Relaxed structures from a DFT study of an O vacancy near the interface of amorphous Al2O3 on amorphous SiO2

They can include metastable forms and reference structures, such as a clean host or a free molecule. Learned potentials proposed many of the starting structures, and made any amorphous part.

A periodic cell (Al104O295Si70), relaxed in HSE06:
469
Lattice="11 11 0 -11 11 0 0 0 24.3453" pbc="T T T"
Al 2.358 8.41 0.051
Al -5.652 11.99 0.14
Al 5.351 12.008 0.109
Al 2.488 13.9 0.147
Al 2.385 19.422 0.059
Al 2.498 2.901 0.163
O 2.867 6.332 0.215
O 2.874 17.323 0.218
Si -3.887 7.395 0.255
Si 7.11 7.418 0.273
O 1.047 1.939 0.388
Si -2.127 5.12 0.411
O -6.805 8.683 0.369
O 4.161 8.71 0.381
O 1.031 12.948 0.374
Si -2.123 16.152 0.426
O -6.928 13.152 0.524
O 4.07 13.16 0.507
O -8.583 10.286 0.628
O 2.341 10.29 0.602
Al -5.018 15.822 0.602
Al 5.978 15.81 0.593
Al -10.084 11.204 0.792
Al 0.837 11.214 0.769
Al -0.497 2.776 0.858
Al -0.497 13.804 0.858
O -3.376 4.336 1.153
O -4.95 6.533 1.185
O 6.048 6.546 1.196
Al -1.165 7.739 1.226
O -1.546 12.515 1.205
O 9.44 12.504 1.214
O -3.37 15.354 1.157
Al -1.157 18.756 1.24
O -2.924 8.283 1.257
O 8.083 8.302 1.268
O -1.446 6.006 1.624
Al -7.135 9.975 1.643
Al 3.806 10.04 1.6
O 1.843 7.987 1.698
O 5.134 11.201 1.725
O -1.459 17.031 1.652
O 1.865 18.992 1.704
O 2.634 3.686 1.786
O -5.859 11.187 1.751
O 2.623 14.679 1.775
Al 2.377 6.313 1.947
Al 2.379 17.31 1.942
O -5.574 15.102 2.09
O 5.42 15.097 2.084
Al -6.833 13.938 2.195
Al 4.158 13.936 2.184
O -0.085 3.532 2.398
O -0.091 14.541 2.407
O -10.363 10.849 2.531
O 0.602 10.852 2.519
O -0.498 8.511 2.596
Al -2.497 12.258 2.584
Al 8.502 12.253 2.598
O -0.479 19.515 2.611
Al -3.6 9.086 2.834
O -3.51 10.829 2.793
O 7.481 10.829 2.798
Al -5.578 6.771 2.92
Al 5.424 6.769 2.937
O -5.215 8.463 2.939
Al 7.406 9.086 2.852
Al 1.242 9.18 2.877
Al 1.262 20.174 2.894
Al -3.883 4.103 3.002
Al -0.691 5.13 2.989
O 1.18 5.523 2.952
O 5.807 8.448 2.984
Al -3.879 15.106 3.009
Al -0.69 16.139 3
O 1.184 16.527 2.954
O -3.919 13.264 3.104
O 7.075 13.262 3.101
Al 1.51 3.68 3.208
O 3.676 6.432 3.198
O -7.923 9.85 3.203
O 3.059 9.875 3.177
Al 1.507 14.679 3.203
O 3.679 17.43 3.191
Al -5.077 11.858 3.272
Al 5.915 11.856 3.26
O -6.589 12.985 3.647
O 4.4 12.978 3.632
O -2.253 4.374 3.687
O -2.252 15.379 3.697
Al 0.322 0.865 3.937
O 1.647 1.995 3.914
O -4.643 5.61 3.924
Al 0.311 11.866 3.931
O 1.639 12.994 3.909
O -4.644 16.601 3.938
O 9.601 12.346 3.988
O -1.406 12.353 3.983
O -2.626 8.385 4.091
O -2.607 19.389 4.1
O -0.849 6.258 4.314
Al -0.817 7.985 4.331
O -0.838 17.258 4.333
Al -0.806 18.985 4.345
O 2.756 4.065 4.447
O 2.757 15.062 4.437
O 0.967 8.54 4.516
O 0.975 19.54 4.532
Al -7.138 10.28 4.708
Al 3.854 10.283 4.685
O -5.455 10.829 4.692
O 5.537 10.833 4.684
Al 3.029 5.749 4.795
Al 3.023 16.747 4.783
Al -7.85 13.336 5.002
Al 3.145 13.332 4.992
Al -1.876 5.186 5.344
Al -1.587 2.378 5.415
O -0.136 3.34 5.402
Al -1.595 13.381 5.413
O -0.143 14.341 5.407
Al -1.872 16.184 5.355
O -10.754 10.886 5.466
O 0.242 10.886 5.46
O -7.441 8.801 5.642
O 3.554 8.803 5.62
O -8.013 11.53 5.612
O 2.982 11.528 5.601
O 4.406 5.706 5.83
Al -4.785 5.937 5.756
Al -3.115 8.21 5.806
Al 7.889 8.21 5.809
O 4.403 16.702 5.816
Al -4.781 16.936 5.767
O -3.009 6.383 5.998
Al 1.867 8.325 5.972
O -3.004 17.385 6.009
Al 1.873 19.321 5.987
O -2.626 3.647 6.061
O 1.997 6.588 6.138
O -3.026 10.037 6.112
O 7.973 10.038 6.111
O -2.63 14.646 6.071
O 1.994 17.581 6.131
O -4.899 7.726 6.169
O 6.105 7.726 6.171
O -1.171 8.336 6.18
Al -4.495 11.028 6.233
Al 6.501 11.028 6.225
O -1.168 19.338 6.193
Al -1.312 10.433 6.44
Al 9.689 10.432 6.443
Al -9.411 11.144 6.598
Al 1.587 11.145 6.591
O -4.435 12.664 6.611
O 6.565 12.665 6.604
O -0.71 5.487 6.725
O -1.499 12.239 6.737
O 9.501 12.239 6.738
O -7.471 13.959 6.699
O 3.524 13.955 6.686
O -0.712 16.482 6.74
Al -6.268 8.519 6.911
Al 4.728 8.524 6.892
Al -0.019 3.939 7.019
Al -0.026 14.931 7.027
O -4.903 15.59 7.022
O 6.094 15.587 7.009
Al 7.11 14.167 7.149
Al -3.894 14.165 7.162
Al 4.34 4.549 7.278
O -5.398 9.994 7.269
O 5.597 9.995 7.26
Al 4.336 15.546 7.261
O -9.314 9.51 7.364
O 1.689 9.511 7.355
Al -1.185 6.917 7.616
Al -1.19 17.913 7.625
O 1.267 1.457 7.703
O 1.549 4.237 7.679
O 1.265 12.454 7.7
O 1.546 15.229 7.678
Al 1.846 5.946 7.867
Al 1.839 16.94 7.855
Al 2.512 2.81 8.248
O -0.889 10.486 8.18
O 10.113 10.487 8.183
Al 2.515 13.806 8.241
Al -0.492 1.319 8.328
O 3.554 5.878 8.339
Al -0.493 12.316 8.329
O 3.549 16.879 8.322
O -0.869 3.116 8.364
O -0.874 14.112 8.377
O 0.46 6.968 8.463
O -2.248 8.127 8.508
O 3.999 8.748 8.524
O -7.004 8.758 8.537
O 0.461 17.964 8.462
O -2.248 19.121 8.522
O -2.288 5.71 8.747
O -2.292 16.705 8.762
O 7.366 14.309 8.945
Al -8.571 9.388 9.025
Al 2.435 9.385 9.016
Al -5.298 9.618 9.011
Al 5.704 9.607 9.002
O -3.643 14.301 8.961
O -6.74 14.628 8.987
O 4.257 14.627 8.968
Al -2.077 9.718 9.221
Al 8.925 9.717 9.221
Al -2.015 4.06 9.328
O -3.688 10.398 9.333
O 7.313 10.396 9.316
Al -2.025 15.054 9.34
Al -3.26 7.009 9.405
Al -3.258 18.006 9.427
O -4.783 7.926 9.619
O 6.222 7.928 9.648
O -5.951 11.124 9.729
O 5.048 11.115 9.714
Al -5.164 14.659 9.847
Al 5.838 14.665 9.819
O 1.932 2.726 9.937
O 1.94 13.717 9.934
O -8.579 10.862 9.975
O 2.424 10.856 9.973
Al 3.732 5.339 10.129
O 1.764 5.46 10.149
Al 3.728 16.339 10.109
O 1.764 16.448 10.146
O -0.17 1.038 10.167
Al 0.681 6.882 10.242
O -0.17 12.035 10.168
Al 0.684 17.873 10.239
O 1.905 8.207 10.303
O 1.895 19.206 10.306
O -5.371 16.3 10.406
O 5.625 16.305 10.374
Al -4.34 11.65 10.529
Al 6.662 11.652 10.5
O -1.481 9.873 10.825
O 9.514 9.876 10.828
Al -9.428 12.242 10.815
Al 1.577 12.234 10.811
O -1.206 4.174 10.868
O -2.713 12.223 10.927
O 8.288 12.229 10.899
O -1.252 15.153 10.894
O -3.218 6.764 11.134
O 4.015 6.865 11.137
Al -6.986 10.832 11.117
Al 4.024 10.83 11.11
O -5.079 13.419 11.121
O 5.918 13.42 11.087
O 4.005 17.864 11.115
Al -5.14 6.977 11.215
O -0.678 7.268 11.182
Si -1.352 11.417 11.194
Si 9.644 11.422 11.189
O -3.215 17.754 11.158
O -0.675 18.25 11.182
Al 1.519 3.963 11.259
Al 5.87 6.982 11.25
Al 1.543 14.951 11.261
Si 2.939 7.981 11.617
Si 2.935 18.977 11.615
O 3.317 4.158 11.682
O 3.341 15.153 11.665
O -7.309 9.317 11.867
O 3.704 9.318 11.866
O 5.808 10.939 11.934
O -5.206 10.93 11.953
Si -1.945 7.089 12.142
O -7.938 11.968 12.082
O 3.083 11.969 12.077
O 0.934 2.375 12.183
O -3.398 3.998 12.185
O 0.949 13.363 12.183
Si -1.932 18.074 12.155
O -3.416 14.987 12.286
Si -1.819 4.305 12.36
Si -1.832 15.287 12.397
O 0.899 4.971 12.572
Si -4.577 13.967 12.622
Si 6.449 13.985 12.571
O 0.927 15.953 12.575
O -0.808 11.62 12.7
O 10.177 11.632 12.699
O 2 7.384 12.763
O -4.987 7.766 12.781
O 6.045 7.78 12.82
O 2.001 18.375 12.767
O -1.742 5.76 13.031
O -1.726 16.749 13.05
O -2.424 8.253 13.15
O -2.388 19.251 13.158
Si -0.227 2.018 13.297
Si 3.689 4.03 13.279
Si -0.208 13.002 13.301
O -5.707 14.874 13.342
O 5.332 14.892 13.308
Si 3.728 15.036 13.259
O -1.278 3.207 13.38
O -1.253 14.195 13.404
Si 1.629 5.992 13.549
Si -4.924 11.246 13.514
Si 6.115 11.278 13.484
O -4.166 12.692 13.532
O 6.873 12.722 13.488
Si 1.659 16.974 13.548
Si -7.775 12.105 13.713
Si 3.264 12.115 13.705
Si -3.925 8.411 13.796
Si 7.12 8.452 13.807
O 3.048 5.31 14.04
O -7.897 13.691 14
O 3.143 13.701 13.988
O 3.094 16.316 14.021
O -4.12 10.013 14.123
O 6.946 10.066 14.091
O -6.365 11.495 14.198
O 4.683 11.52 14.187
O -8.883 11.224 14.472
O 2.175 11.225 14.478
O 0.651 6.428 14.733
O 0.137 1.76 14.838
O 0.165 12.722 14.837
O 0.701 17.363 14.76
O -3.983 7.716 15.253
O 7.079 7.858 15.31
Si 1.073 11.63 15.591
Si -9.959 11.669 15.599
O 0.283 10.346 16.113
Si -0.028 6.524 16.175
Si -0.002 17.514 16.183
O 0.22 21.422 16.16
O -1.193 5.418 16.407
O -0.676 7.989 16.428
O -1.202 16.453 16.436
O -0.604 19.003 16.363
Si -4.133 7.819 16.849
O 1.79 12.327 16.832
O -9.197 12.373 16.807
Si 6.961 8.011 16.915
O 1.159 6.301 17.231
Si -0.303 9.338 17.231
Si -0.317 20.333 17.222
O -5.609 7.312 17.27
O 5.462 7.532 17.33
O -3.876 9.391 17.3
O 1.139 17.297 17.29
O -3.227 6.658 17.525
O 8.134 12.086 17.522
O -2.86 12.202 17.574
O -3.195 17.77 17.557
O 1.805 3.795 17.692
Si -2.165 5.462 17.712
O 1.713 14.769 17.673
Si -2.168 16.546 17.744
O -2.796 3.941 17.893
O -7.803 8.349 17.944
Si 7.856 10.43 17.872
O -2.826 15.04 17.935
O 3.223 8.434 17.97
O 9.363 9.864 17.965
O -1.532 10.021 17.999
Si -3.025 10.596 18.042
Si 1.911 2.261 18.125
Si 1.85 13.244 18.132
Si 1.916 5.309 18.227
O 3.463 5.803 18.22
Si -6.793 7.135 18.317
Si 4.252 7.23 18.32
Si 1.856 16.258 18.267
O 3.41 16.713 18.294
O 0.706 8.977 18.424
O 0.698 20.013 18.423
Si 8.027 13.424 18.508
Si -3.005 13.538 18.559
O -7.651 12.986 18.813
O 3.284 13.012 18.847
O -1.252 6.027 18.937
Si -8.819 9.009 19.005
Si 2.174 9.03 19.032
O -1.255 17.076 18.98
O 0.801 1.771 19.222
O 0.733 12.769 19.224
O 6.562 13.186 19.198
O -4.484 13.285 19.209
O -8.413 10.524 19.289
O 2.527 10.551 19.348
O 7.071 10.571 19.302
O -3.692 10.771 19.518
O -1.898 2.359 19.745
O 1.157 5.323 19.669
O 1.098 16.245 19.709
O -1.963 13.452 19.82
O -6.3 7.277 19.869
O 4.709 7.299 19.888
Si -7.649 11.789 19.903
Si 3.288 11.826 19.948
Si 6.32 11.813 20.044
Si -4.658 11.938 20.115
Si -0.318 5.739 20.23
O -6.151 11.363 20.172
O 4.781 11.423 20.244
Si -0.346 16.748 20.277
O 2.313 8.115 20.362
O 2.315 19.117 20.353
Si 0.849 1.4 20.817
Si 0.782 12.441 20.827
O -1.222 4.647 20.984
Si -1.435 3.088 21.131
Si -7.361 7.522 21.077
Si 3.635 7.517 21.086
O -1.306 15.719 21.059
O -8.555 12.286 21.178
O 2.369 12.317 21.212
Si -1.463 14.152 21.207
O -10.887 11.057 21.308
O -0.005 11.127 21.306
O -0.072 6.828 21.368
O -0.034 17.837 21.392
O 6.785 12.006 21.543
O 0.024 2.542 21.596
O -4.385 12.303 21.634
O 0.021 13.628 21.598
O 3.351 6.18 21.932
O 3.357 17.192 21.935
O -6.722 8.625 22.069
O 4.262 8.61 22.093
O -1.083 8.993 22.101
O -1.062 19.994 22.142
O -2.555 2.861 22.269
O -2.499 13.86 22.405
Si -0.891 10.524 22.536
Si -0.024 7.864 22.594
Si 10.214 10.518 22.562
Si 0.002 18.864 22.624
O -2.311 11.259 22.715
Si 7.74 12.48 22.729
O 8.86 11.337 22.796
Si -3.308 12.516 22.797
O 1.489 8.323 22.932
O 1.518 19.321 22.943
O 2.482 4.058 23.27
Si 3.414 5.358 23.32
O 2.478 15.062 23.259
Si 3.415 16.359 23.315
Si -5.952 9.134 23.358
Si 5.024 9.147 23.373
O -5.875 10.703 23.389
O 5.067 10.717 23.379
O -4.54 8.346 23.512
O 6.445 8.381 23.546
O -6.055 15.91 23.618
O 4.945 15.901 23.607
O -3.028 6.199 23.888
O -3.024 17.231 23.9
O -0.57 7.362 24.03
O -0.185 10.502 23.969
O -0.076 21.457 23.993
O 6.852 12.731 24.05
O -0.54 18.352 24.057
O -1.056 4.106 24.21
O -4.135 12.725 24.163
O -1.032 15.156 24.233

A periodic cell (Al104O295Si70, charge -1, net moment 1 μB), relaxed in HSE06:
469
Lattice="11 11 0 -11 11 0 0 0 24.3453" pbc="T T T"
Al 2.363 19.417 0.042
Al 2.494 2.903 0.143
Al 2.388 8.433 0.062
Al -5.643 12.001 0.122
Al 5.335 12.027 0.102
Al 2.48 13.928 0.149
O 2.873 6.359 0.218
Si -3.886 7.418 0.244
O 2.871 17.346 0.21
Si 7.115 7.445 0.279
O 4.179 8.745 0.347
O 1.034 1.942 0.372
Si -2.11 5.16 0.421
O -6.829 8.712 0.36
O 1.026 12.976 0.38
Si -2.117 16.186 0.429
O -6.924 13.16 0.501
O 4.049 13.17 0.51
O -8.628 10.3 0.604
O 2.351 10.318 0.615
Al -5.012 15.85 0.594
Al 5.987 15.815 0.578
Al -10.133 11.21 0.794
Al 0.844 11.236 0.756
Al -0.489 2.808 0.863
Al -0.505 13.825 0.855
O -3.362 4.359 1.139
O -4.936 6.541 1.178
O 6.049 6.57 1.198
Al -1.158 7.765 1.231
O -2.919 8.318 1.236
O -1.555 12.536 1.203
O 9.441 12.54 1.214
O -3.365 15.375 1.154
Al -1.152 18.787 1.234
O 8.088 8.32 1.28
Al -7.175 10.016 1.608
Al 3.816 10.054 1.599
O -1.467 6.047 1.653
O 1.875 8.019 1.712
O -5.87 11.198 1.734
O 5.135 11.219 1.722
O -1.464 17.062 1.661
O 1.854 19.002 1.697
O 2.631 3.675 1.774
O 2.628 14.714 1.776
Al 2.382 6.339 1.945
Al 2.38 17.322 1.939
O -5.573 15.114 2.075
O 5.429 15.104 2.07
Al -6.829 13.944 2.173
Al 4.158 13.952 2.178
O -0.084 3.541 2.416
O -0.093 14.556 2.409
O -10.369 10.866 2.542
O 0.599 10.873 2.51
O -0.485 8.531 2.6
Al -2.503 12.271 2.579
Al 8.501 12.271 2.593
O -0.48 19.533 2.615
Al -3.594 9.095 2.828
O -3.516 10.84 2.787
O 7.482 10.846 2.798
O 1.186 5.537 2.936
Al -5.572 6.773 2.915
Al 5.427 6.788 2.936
Al 7.408 9.103 2.854
Al 1.252 9.208 2.878
Al 1.257 20.187 2.891
Al -3.877 4.115 2.994
Al -0.685 5.147 2.989
O -5.196 8.457 2.951
O 5.805 8.468 2.985
Al -3.879 15.118 2.998
Al -0.691 16.157 2.995
O 1.181 16.545 2.951
O -3.926 13.275 3.097
O 7.078 13.279 3.105
Al 1.518 3.69 3.197
O 3.681 6.445 3.196
O -7.928 9.865 3.183
O 3.067 9.899 3.179
Al 1.507 14.697 3.2
O 3.682 17.438 3.189
Al -5.083 11.864 3.259
Al 5.916 11.873 3.256
O -6.593 12.992 3.63
O 4.402 12.999 3.631
O -2.25 4.392 3.684
O -2.254 15.394 3.691
Al 0.316 0.882 3.945
O 1.646 2.007 3.914
O -4.646 5.607 3.923
Al 0.31 11.886 3.924
O 1.644 13.008 3.897
O -4.646 16.612 3.932
O -1.412 12.36 3.978
O 9.592 12.352 3.991
O -2.613 8.389 4.08
O 8.391 8.399 4.102
O -0.83 6.264 4.325
Al -0.805 7.992 4.33
O -0.838 17.268 4.334
Al -0.806 18.996 4.343
O 2.759 4.077 4.437
O 2.75 15.077 4.441
O 0.976 8.556 4.515
O 0.979 19.546 4.529
Al -7.143 10.285 4.69
Al 3.859 10.296 4.687
O -5.46 10.838 4.681
O 5.539 10.85 4.684
Al 3.031 5.758 4.787
Al 3.028 16.759 4.79
Al -7.853 13.342 4.989
Al 3.143 13.345 4.99
Al -1.871 5.186 5.342
Al -1.876 16.19 5.348
Al -1.598 2.372 5.426
O -0.141 3.322 5.417
Al -1.595 13.376 5.417
O -0.135 14.323 5.411
O -10.758 10.894 5.468
O 0.24 10.899 5.452
O -7.442 8.804 5.624
O 3.559 8.812 5.617
O -8.016 11.532 5.6
O 2.981 11.54 5.599
O 4.404 5.713 5.827
Al -4.782 5.937 5.754
Al -3.111 8.211 5.791
Al 7.889 8.215 5.811
O 4.405 16.711 5.826
Al -4.783 16.941 5.762
O -3.003 6.386 5.995
Al 1.873 8.332 5.97
O -3.006 17.389 6.007
Al 1.874 19.325 5.985
O -2.631 3.649 6.062
O 1.995 6.593 6.128
O -3.028 10.037 6.099
O 7.971 10.04 6.115
O -2.63 14.648 6.06
O 1.999 17.588 6.144
O -4.894 7.728 6.153
O 6.103 7.731 6.164
O -1.17 8.342 6.177
Al -4.498 11.027 6.224
Al 6.501 11.033 6.227
O -1.166 19.344 6.189
Al -1.312 10.43 6.435
Al 9.688 10.429 6.448
Al -9.41 11.148 6.595
Al 1.585 11.15 6.586
O -4.436 12.664 6.605
O 6.566 12.669 6.605
O -0.708 5.48 6.725
O -1.509 12.233 6.738
O 9.493 12.234 6.75
O -7.479 13.96 6.681
O 3.522 13.962 6.686
O -0.709 16.48 6.729
Al -6.268 8.519 6.89
Al 4.729 8.528 6.892
Al -0.027 3.928 7.029
Al -0.022 14.929 7.023
O -4.906 15.587 7.009
O 6.096 15.592 7.011
Al -3.892 14.166 7.152
Al 7.106 14.17 7.157
Al 4.335 4.544 7.265
O 1.685 9.515 7.348
O -5.398 9.99 7.259
O 5.597 10 7.263
Al 4.338 15.545 7.271
O -9.309 9.514 7.359
Al -1.188 6.908 7.615
Al -1.186 17.909 7.621
O 1.266 1.456 7.703
O 1.544 4.231 7.676
O 1.262 12.457 7.696
O 1.545 15.231 7.68
Al 1.837 5.941 7.849
Al 1.84 16.939 7.871
Al 2.515 2.808 8.244
O -0.887 10.48 8.175
O 10.114 10.48 8.186
Al 2.513 13.807 8.246
Al -0.493 1.312 8.336
O 3.54 5.864 8.329
Al -0.494 12.312 8.327
O 3.548 16.861 8.34
O -0.877 3.11 8.376
O -0.877 14.108 8.365
O 0.457 6.959 8.458
O -2.241 8.116 8.513
O -7.003 8.742 8.52
O 3.988 8.747 8.516
O 0.456 17.962 8.466
O -2.246 19.12 8.511
O -2.287 5.698 8.747
O -2.29 16.701 8.743
O -3.64 14.304 8.948
Al -8.565 9.382 9.02
Al 2.426 9.384 9.016
Al -5.295 9.597 9.001
Al 5.702 9.601 9.004
O 7.354 14.302 8.956
O -6.745 14.607 8.961
O 4.259 14.605 8.973
Al -2.071 9.71 9.218
Al 8.927 9.708 9.227
Al -2.028 4.049 9.339
O -3.686 10.379 9.319
O 7.312 10.375 9.338
Al -2.02 15.054 9.332
Al -3.251 6.998 9.414
Al -3.261 18 9.405
O -4.779 7.907 9.619
O 6.211 7.906 9.603
O -5.95 11.104 9.713
O 5.048 11.1 9.729
Al -5.17 14.649 9.826
Al 5.829 14.634 9.848
O 1.936 2.719 9.934
O 1.927 13.723 9.933
O -8.575 10.856 9.97
O 2.42 10.859 9.96
Al 3.714 5.33 10.118
Al 3.719 16.32 10.13
O -0.17 1.032 10.17
O 1.75 5.443 10.155
Al 0.675 6.869 10.24
O -0.17 12.028 10.162
O 1.75 16.452 10.154
Al 0.67 17.878 10.25
O 1.885 8.204 10.298
O 1.896 19.203 10.3
O -5.393 16.287 10.376
O 5.614 16.276 10.4
Al -4.338 11.638 10.505
Al 6.657 11.621 10.542
O -1.478 9.865 10.823
O 9.533 9.863 10.826
Al -9.421 12.234 10.813
Al 1.576 12.236 10.81
O -1.258 4.145 10.892
O -2.709 12.215 10.894
O 8.286 12.203 10.926
O -1.206 15.165 10.868
O -3.224 6.73 11.141
O 3.99 6.862 11.099
Al -6.975 10.825 11.111
Al 4.016 10.819 11.122
O -5.086 13.397 11.087
O 5.92 13.389 11.113
O -3.227 17.737 11.128
O 4.005 17.857 11.11
Al -5.142 6.957 11.219
Al 5.85 6.962 11.208
O -0.691 7.237 11.179
Si -1.351 11.411 11.188
Si 9.652 11.406 11.199
O -0.694 18.257 11.184
Al 1.533 3.948 11.272
Al 1.509 14.957 11.268
Si 2.921 7.968 11.613
Si 2.937 18.971 11.609
O 3.333 4.15 11.668
O 3.316 15.144 11.673
O -7.302 9.309 11.853
O 3.665 9.312 11.87
O -5.192 10.92 11.934
O 5.778 10.911 11.958
O -7.915 11.969 12.072
O 3.051 11.959 12.071
O 0.947 2.361 12.18
Si -1.949 7.052 12.15
O 0.925 13.371 12.174
O -3.407 14.977 12.173
Si -1.963 18.077 12.15
O -3.421 3.951 12.278
Si -1.842 4.266 12.396
Si -1.83 15.293 12.359
O 0.917 4.944 12.591
Si 6.425 13.924 12.623
Si -4.553 13.96 12.575
O 0.912 15.96 12.597
O -0.819 11.62 12.696
O 10.202 11.611 12.701
O 1.984 7.361 12.758
O 5.987 7.75 12.755
O -4.986 7.762 12.775
O 2.006 18.368 12.758
O -1.744 5.73 13.046
O -1.745 16.743 13.03
O -2.458 19.23 13.149
O -2.423 8.221 13.154
Si -0.203 1.995 13.307
Si 3.725 4.03 13.265
Si -0.231 13.011 13.294
O 5.293 14.833 13.333
O -5.673 14.865 13.306
Si 3.694 15.008 13.272
O -1.257 3.18 13.402
O -1.295 14.188 13.37
Si 6.063 11.202 13.532
Si -4.89 11.251 13.489
O 6.831 12.649 13.528
O -4.122 12.692 13.483
Si 1.651 5.968 13.562
Si 1.654 16.982 13.566
Si -7.741 12.111 13.705
Si 3.208 12.087 13.707
Si 7.037 8.347 13.826
Si -3.924 8.406 13.791
O 3.091 5.312 14.021
O -7.866 13.697 13.988
O 3.087 13.676 13.987
O 3.083 16.301 14.028
O -4.088 10.016 14.093
O 6.843 9.957 14.124
O -6.321 11.517 14.181
O 4.614 11.478 14.191
O 2.082 11.206 14.445
O -8.826 11.214 14.465
O 0.187 1.727 14.834
O 0.701 6.366 14.78
O 0.134 12.771 14.834
O 0.73 17.424 14.783
O 6.952 7.593 15.228
O -4.014 7.739 15.259
Si -9.948 11.588 15.576
Si 1.039 11.681 15.596
O 0.256 21.284 16.01
Si 0.023 6.54 16.217
O 0.185 10.488 16.219
Si 0.016 17.517 16.215
O -0.528 8.047 16.398
O -1.073 16.344 16.43
O -0.682 18.951 16.442
O -1.218 5.54 16.493
O 1.869 12.399 16.751
Si 6.83 7.698 16.89
Si -4.182 7.892 16.852
O -9.251 12.231 16.857
O 5.351 6.946 17.186
Si -0.4 20.364 17.18
O 1.153 6.245 17.314
O -5.636 7.32 17.267
Si -0.278 9.366 17.286
O -3.968 9.468 17.274
O 1.174 17.33 17.317
O -3.282 17.385 17.401
O -3.185 6.884 17.605
O -2.767 12.089 17.611
O 8.368 12.503 17.567
O 1.598 3.683 17.682
Si 7.856 10.831 17.698
O 1.681 14.778 17.717
Si -2.111 16.383 17.686
Si -2.154 5.673 17.819
O 9.331 10.072 17.81
O 3.22 8.159 17.891
O -7.854 8.347 17.929
O -2.635 14.84 17.886
Si 1.798 2.166 18.146
O -2.836 4.227 18.064
O -1.581 9.837 18.098
Si -3.029 10.527 18.1
Si 1.873 13.24 18.106
Si 1.808 5.161 18.291
Si 4.221 6.931 18.281
Si -6.824 7.152 18.315
Si 1.854 16.27 18.297
O 3.414 16.711 18.326
O 3.369 5.538 18.372
O 0.796 9.057 18.431
O 0.644 20.092 18.396
Si -2.91 13.42 18.579
Si 8.07 13.691 18.61
O -7.746 12.982 18.836
O 3.293 13.039 18.844
Si 2.31 8.972 18.929
Si -8.878 9.015 18.983
O -1.28 16.988 18.963
O -1.244 6.208 19.059
O 2.836 10.474 19.063
O 0.752 12.634 19.136
O -4.423 13.242 19.172
O 6.579 13.414 19.232
O 0.724 1.668 19.268
O -8.389 10.492 19.338
O 7.29 10.881 19.296
O -3.726 10.728 19.565
O 1.045 5.17 19.726
O 1.1 16.267 19.739
O 4.719 7.159 19.834
Si 3.386 11.762 19.838
O -1.899 2.594 19.884
O -6.331 7.334 19.865
Si -7.686 11.796 19.936
O -1.917 13.329 19.881
Si 6.409 12.002 20.035
Si -4.656 11.946 20.129
O -6.17 11.442 20.222
O 4.888 11.515 20.219
Si -0.334 5.783 20.327
O 2.404 8.186 20.345
Si -0.375 16.715 20.27
O 2.252 19.102 20.33
Si 0.803 12.325 20.743
Si 0.808 1.448 20.882
Si 3.701 7.508 21.041
Si -7.409 7.55 21.061
O 2.372 12.059 21.098
O -1.276 15.639 21.071
O -1.296 4.807 21.176
O -8.594 12.275 21.218
Si -1.355 14.065 21.22
Si -1.396 3.224 21.275
O -0.121 11.114 21.259
O 0.099 6.857 21.416
O -0.117 17.827 21.386
O 0.011 0.186 21.468
O 0.174 13.598 21.51
O 0.112 2.708 21.605
O 6.77 12.27 21.568
O -4.346 12.381 21.627
O 3.343 6.219 21.942
O 3.346 17.215 21.927
O 4.382 8.593 22.029
O -6.779 8.654 22.067
O -1.075 8.947 22.144
O -1.083 20.007 22.138
O -2.4 2.848 22.481
Si -0.933 10.494 22.529
O -2.303 13.713 22.477
Si 0.05 7.888 22.634
Si 10.108 10.518 22.64
Si -0.034 18.862 22.605
O -2.405 11.116 22.746
Si -3.275 12.467 22.813
Si 7.732 12.523 22.801
O 1.54 8.418 22.941
O 8.698 11.243 22.873
O 1.484 19.318 22.931
O 2.488 4.083 23.276
Si 3.417 5.385 23.316
Si -5.975 9.146 23.343
Si 5.055 9.175 23.336
O 2.482 15.082 23.256
Si 3.415 16.381 23.304
O -5.87 10.715 23.371
O 5.084 10.747 23.351
O -4.572 8.341 23.498
O 6.478 8.427 23.561
O -6.051 15.938 23.615
O 4.946 15.928 23.601
O -2.992 6.243 23.885
O -0.18 10.56 23.937
O -3.034 17.249 23.903
O -0.564 18.35 24.048
O -0.468 7.372 24.079
O 6.831 12.785 24.118
O -0.193 21.421 24.083
O -4.118 12.724 24.164
O -1.018 15.196 24.245
O -0.99 4.184 24.255
